Relaxed structures from a DFT study of Si(CH3)(OC(CH3)(CHC(CH3)(O))) adsorbed on Co(0001)

They can include metastable forms and reference structures, such as a clean host or a free molecule. Learned potentials proposed many of the starting structures, and made any amorphous part.

A slab (C6Co64H10O2Si, net moment 102 μB), relaxed in rev-vdW-DF2 with the first 32 atoms held:
83
Lattice="9.913 0 0 -4.9565 8.5849 0 0 0 22.5" pbc="T T F"
Co 0 1.431 6
Co 2.478 1.431 6
Co 4.957 1.431 6
Co 7.435 1.431 6
Co -1.239 3.577 6
Co 1.239 3.577 6
Co 3.717 3.577 6
Co 6.196 3.577 6
Co -2.478 5.723 6
Co 0 5.723 6
Co 2.478 5.723 6
Co 4.957 5.723 6
Co -3.717 7.87 6
Co -1.239 7.87 6
Co 1.239 7.87 6
Co 3.717 7.87 6
Co 1.239 0.715 8.001
Co 3.717 0.715 8.001
Co 6.196 0.715 8.001
Co 8.674 0.715 8.001
Co 0 2.862 8.001
Co 2.478 2.862 8.001
Co 4.957 2.862 8.001
Co 7.435 2.862 8.001
Co -1.239 5.008 8.001
Co 1.239 5.008 8.001
Co 3.717 5.008 8.001
Co 6.196 5.008 8.001
Co -2.478 7.154 8.001
Co 0 7.154 8.001
Co 2.478 7.154 8.001
Co 4.957 7.154 8.001
Co 0.001 1.429 10.008
Co 2.478 1.431 10.022
Co -1.234 3.587 10.018
Co 1.244 3.589 10.029
Co 3.732 3.582 10.029
Co -0.017 5.711 10.047
Co 2.485 5.729 10.009
Co 4.964 5.719 10.039
Co -3.715 7.867 10.036
Co -1.234 7.865 10.021
Co 1.244 7.881 10.05
Co 3.721 7.865 10.032
Co 4.961 1.433 10.058
Co 7.433 1.432 10.058
Co 6.194 3.564 10.055
Co -2.468 5.706 10.057
Co 3.672 0.688 11.944
Co 1.23 0.717 11.975
Co 8.705 0.703 11.957
Co 0.044 2.825 11.963
Co 2.481 2.856 11.959
Co 4.896 2.851 12.029
Co 7.54 2.864 12.01
Co 1.275 5.049 11.979
Co 3.702 5.021 11.964
Co 6.186 5.01 11.987
Co -2.478 7.166 11.959
Co 0.003 7.154 11.965
Co 2.477 7.163 11.974
Co 4.955 7.153 11.973
Co 6.174 0.712 12.066
Co -1.232 5.031 12.132
O 5.895 2.16 13.595
Si 0.869 3.864 13.832
C 7.249 4.142 13.758
H 6.252 4.687 13.829
C 7.092 2.701 13.968
C -1.537 4.995 14.164
H -2.73 6.803 14.422
H 7.824 0.834 14.719
H 2.942 2.86 14.802
O -0.44 4.39 14.777
H -0.995 6.977 14.827
C -1.857 6.296 14.866
C 7.797 1.892 15.019
H -1.103 2.248 15.214
C 2.01 3.278 15.209
H 1.51 2.504 15.814
H 2.257 4.128 15.865
H -2.081 6.085 15.929
H 7.215 1.965 15.956

A slab (C6Co64H10O2Si, net moment 102 μB), relaxed in rev-vdW-DF2 with the first 32 atoms held:
83
Lattice="9.913 0 0 -4.9565 8.5849 0 0 0 22.5" pbc="T T F"
Co 0 1.431 6
Co 2.478 1.431 6
Co 4.957 1.431 6
Co 7.435 1.431 6
Co -1.239 3.577 6
Co 1.239 3.577 6
Co 3.717 3.577 6
Co 6.196 3.577 6
Co -2.478 5.723 6
Co 0 5.723 6
Co 2.478 5.723 6
Co 4.957 5.723 6
Co -3.717 7.87 6
Co -1.239 7.87 6
Co 1.239 7.87 6
Co 3.717 7.87 6
Co 1.239 0.715 8.001
Co 3.717 0.715 8.001
Co 6.196 0.715 8.001
Co 8.674 0.715 8.001
Co 0 2.862 8.001
Co 2.478 2.862 8.001
Co 4.957 2.862 8.001
Co 7.435 2.862 8.001
Co -1.239 5.008 8.001
Co 1.239 5.008 8.001
Co 3.717 5.008 8.001
Co 6.196 5.008 8.001
Co -2.478 7.154 8.001
Co 0 7.154 8.001
Co 2.478 7.154 8.001
Co 4.957 7.154 8.001
Co 0.003 1.434 10.033
Co 7.441 1.437 10.022
Co -1.234 3.583 10.033
Co 1.246 3.57 10.028
Co 3.719 3.567 10.014
Co -2.485 5.72 10.034
Co 0.005 5.725 10.049
Co 2.481 5.722 10.02
Co -3.714 7.871 10.005
Co 1.231 7.868 10.038
Co 3.711 7.868 10.014
Co 2.494 1.418 10.055
Co 4.949 1.417 10.051
Co 6.192 3.59 10.051
Co 4.973 5.711 10.051
Co -1.242 7.86 10.077
Co 6.245 0.744 11.949
Co 1.213 0.727 11.962
Co 8.687 0.712 11.97
Co 0.015 2.868 11.966
Co 2.487 2.851 11.974
Co 4.951 2.872 11.961
Co 7.441 2.853 11.957
Co -1.226 5.005 11.979
Co 1.266 4.991 11.964
Co 3.697 4.972 11.981
Co 0.071 7.142 12.032
Co -2.588 7.162 12.013
Co 2.49 7.152 11.96
Co 4.927 7.191 11.963
Co 3.743 0.719 12.073
Co 6.218 4.987 12.145
O -0.885 7.881 13.595
H -1.273 5.362 13.827
C -2.267 5.909 13.758
Si 4.104 6.159 13.834
C -2.099 7.355 13.952
C 6.521 5.06 14.178
H 7.716 3.255 14.447
H 2.163 0.643 14.726
O 5.422 5.666 14.784
H 2.03 7.17 14.799
H 5.983 3.085 14.862
C 6.845 3.766 14.891
C -2.797 8.165 15.008
C 2.97 6.771 15.207
H -3.823 7.831 15.181
H 3.472 7.565 15.783
H 2.738 5.938 15.89
H 7.074 3.988 15.951
H -2.232 8.061 15.953

A slab (C6Co64H10O2Si, net moment 102 μB), relaxed in rev-vdW-DF2 with the first 32 atoms held:
83
Lattice="9.913 0 0 -4.9565 8.5849 0 0 0 22.5" pbc="T T F"
Co 0 1.431 6
Co 2.478 1.431 6
Co 4.957 1.431 6
Co 7.435 1.431 6
Co -1.239 3.577 6
Co 1.239 3.577 6
Co 3.717 3.577 6
Co 6.196 3.577 6
Co -2.478 5.723 6
Co 0 5.723 6
Co 2.478 5.723 6
Co 4.957 5.723 6
Co -3.717 7.87 6
Co -1.239 7.87 6
Co 1.239 7.87 6
Co 3.717 7.87 6
Co 1.239 0.715 8.001
Co 3.717 0.715 8.001
Co 6.196 0.715 8.001
Co 8.674 0.715 8.001
Co 0 2.862 8.001
Co 2.478 2.862 8.001
Co 4.957 2.862 8.001
Co 7.435 2.862 8.001
Co -1.239 5.008 8.001
Co 1.239 5.008 8.001
Co 3.717 5.008 8.001
Co 6.196 5.008 8.001
Co -2.478 7.154 8.001
Co 0 7.154 8.001
Co 2.478 7.154 8.001
Co 4.957 7.154 8.001
Co 0 1.418 10.029
Co 2.485 1.424 10.033
Co 4.967 1.415 10.041
Co -1.232 3.568 10.017
Co 1.247 3.565 10.024
Co 3.724 3.569 10.036
Co 6.192 3.567 10.001
Co -2.48 5.723 10.031
Co 0.012 5.721 10.022
Co 2.483 5.724 10.018
Co 4.956 5.746 10.032
Co -1.234 7.866 10.023
Co 7.434 1.423 10.056
Co -3.733 7.848 10.061
Co 1.261 7.868 10.071
Co 3.733 7.867 10.081
Co 7.427 2.927 11.944
Co 1.229 4.984 11.948
Co 1.249 0.709 11.963
Co 3.713 0.704 11.972
Co 8.665 0.784 12.017
Co 0.003 2.872 11.951
Co 2.481 2.856 11.97
Co 4.96 2.863 11.966
Co -1.221 5.013 11.962
Co 3.735 4.99 11.963
Co 6.188 4.972 11.953
Co -0.011 7.147 11.959
Co 2.484 7.072 12.04
Co -2.439 7.154 12.001
Co 6.188 0.741 12.062
Co 4.975 7.184 12.182
O 7.398 0.368 13.621
Si -2.87 5.827 13.837
C 3.679 6.902 13.986
C 2.42 7.637 13.971
C 4.996 7.489 14.209
H 3.591 5.873 14.358
H -0.496 1.014 14.518
H 0.339 7.607 14.541
H 1.251 0.635 14.63
C 0.234 0.264 14.842
H -0.964 4.489 14.758
O 5.903 6.604 14.808
C 1.309 7.222 14.898
H 1.251 6.129 14.984
C -1.826 5.023 15.183
H -2.45 4.301 15.736
H 0.154 0.139 15.939
H -1.469 5.788 15.891
H 1.495 7.646 15.902

A slab (C6Co64H10O2Si, net moment 101.8 μB), relaxed in rev-vdW-DF2 with the first 32 atoms held:
83
Lattice="9.913 0 0 -4.9565 8.5849 0 0 0 22.5" pbc="T T F"
Co 0 1.431 6
Co 2.478 1.431 6
Co 4.957 1.431 6
Co 7.435 1.431 6
Co -1.239 3.577 6
Co 1.239 3.577 6
Co 3.717 3.577 6
Co 6.196 3.577 6
Co -2.478 5.723 6
Co 0 5.723 6
Co 2.478 5.723 6
Co 4.957 5.723 6
Co -3.717 7.87 6
Co -1.239 7.87 6
Co 1.239 7.87 6
Co 3.717 7.87 6
Co 1.239 0.715 8.001
Co 3.717 0.715 8.001
Co 6.196 0.715 8.001
Co 8.674 0.715 8.001
Co 0 2.862 8.001
Co 2.478 2.862 8.001
Co 4.957 2.862 8.001
Co 7.435 2.862 8.001
Co -1.239 5.008 8.001
Co 1.239 5.008 8.001
Co 3.717 5.008 8.001
Co 6.196 5.008 8.001
Co -2.478 7.154 8.001
Co 0 7.154 8.001
Co 2.478 7.154 8.001
Co 4.957 7.154 8.001
Co 4.958 1.414 10.027
Co 7.443 1.422 10.008
Co -1.236 3.597 10.047
Co 1.238 3.573 10.022
Co 3.722 3.576 10.023
Co 6.208 3.567 10.029
Co -2.465 5.712 10.018
Co 2.48 5.721 10.037
Co 4.96 5.724 10.007
Co 1.236 7.862 10.037
Co 3.717 7.867 10.033
Co 0.013 1.417 10.052
Co 2.482 1.425 10.058
Co -0.014 5.721 10.059
Co -3.71 7.87 10.058
Co -1.244 7.875 10.055
Co 2.479 2.916 11.945
Co 6.216 0.72 11.96
Co 8.683 0.711 11.974
Co 3.741 0.77 12.026
Co 7.457 2.81 11.979
Co -0.001 2.856 11.966
Co 4.951 2.859 11.959
Co 1.253 5.001 11.962
Co 3.728 5.013 11.975
Co 6.146 4.987 11.963
Co -2.523 7.06 12.009
Co 4.934 7.134 11.957
Co 0.01 7.161 11.989
Co 2.481 7.154 11.972
Co 1.252 0.737 12.068
Co -1.219 4.987 12.134
O 2.629 0.256 13.59
Si 6.635 3.751 13.83
C -1.282 6.682 13.765
H -0.314 7.273 13.84
C -2.454 7.532 13.968
C -1.109 5.275 14.162
H 1.054 5.4 14.424
H -4.446 7.824 14.702
H 4.704 2.48 14.783
H 0.332 3.812 14.831
O -2.183 4.631 14.78
C 0.176 4.9 14.867
C -3.514 7.327 15.012
C 5.545 3.055 15.198
H 6.207 6.272 15.215
H 6.145 2.391 15.84
H 5.144 3.873 15.817
H 0.104 5.202 15.929
H -3.171 7.805 15.948

A slab (C6Co64H10O2Si, net moment 102 μB), relaxed in rev-vdW-DF2 with the first 32 atoms held:
83
Lattice="9.913 0 0 -4.9565 8.5849 0 0 0 22.5" pbc="T T F"
Co 0 1.431 6
Co 2.478 1.431 6
Co 4.957 1.431 6
Co 7.435 1.431 6
Co -1.239 3.577 6
Co 1.239 3.577 6
Co 3.717 3.577 6
Co 6.196 3.577 6
Co -2.478 5.723 6
Co 0 5.723 6
Co 2.478 5.723 6
Co 4.957 5.723 6
Co -3.717 7.87 6
Co -1.239 7.87 6
Co 1.239 7.87 6
Co 3.717 7.87 6
Co 1.239 0.715 8.001
Co 3.717 0.715 8.001
Co 6.196 0.715 8.001
Co 8.674 0.715 8.001
Co 0 2.862 8.001
Co 2.478 2.862 8.001
Co 4.957 2.862 8.001
Co 7.435 2.862 8.001
Co -1.239 5.008 8.001
Co 1.239 5.008 8.001
Co 3.717 5.008 8.001
Co 6.196 5.008 8.001
Co -2.478 7.154 8.001
Co 0 7.154 8.001
Co 2.478 7.154 8.001
Co 4.957 7.154 8.001
Co 0.005 1.425 10.023
Co 2.483 1.432 10.036
Co 4.961 1.437 10.037
Co 7.43 1.437 10.027
Co 1.246 3.58 10.023
Co 2.503 5.712 10.048
Co 4.949 5.718 10.019
Co -3.711 7.867 10.009
Co -1.234 7.871 10.032
Co 1.234 7.867 10.009
Co 3.709 7.862 10.03
Co -1.236 3.576 10.057
Co 3.732 3.591 10.059
Co 6.214 3.579 10.055
Co -2.473 5.715 10.058
Co -0.008 5.717 10.05
Co 0.053 2.833 11.945
Co 1.246 0.706 11.975
Co 3.723 0.713 11.971
Co 6.195 0.697 11.962
Co 8.682 0.718 11.96
Co 7.479 2.814 12.028
Co 2.473 2.855 11.962
Co 4.966 2.853 11.987
Co 1.241 5.012 11.967
Co 6.145 5.091 12.01
Co -0.005 7.147 11.974
Co -2.481 7.183 11.957
Co 2.427 7.161 11.98
Co 4.966 7.208 11.964
Co -1.222 4.984 12.065
Co 3.695 5.004 12.137
O -2.319 4.027 13.598
H 5.232 3.074 13.834
C 5.204 4.208 13.763
Si 3.65 7.396 13.835
C 6.528 4.795 13.969
C 3.899 4.756 14.165
H 2.937 2.815 14.433
H -2.12 6.358 14.703
H 8.421 1.112 14.797
H 1.915 4.228 14.837
O 3.875 6.007 14.783
C 2.938 3.827 14.873
C -3.035 5.825 15.005
C 8.543 0.098 15.206
H 6.073 6.542 15.175
H 9.471 0.066 15.8
H 3.239 3.744 15.935
H 2.738 8.464 15.875
H -2.826 5.303 15.956
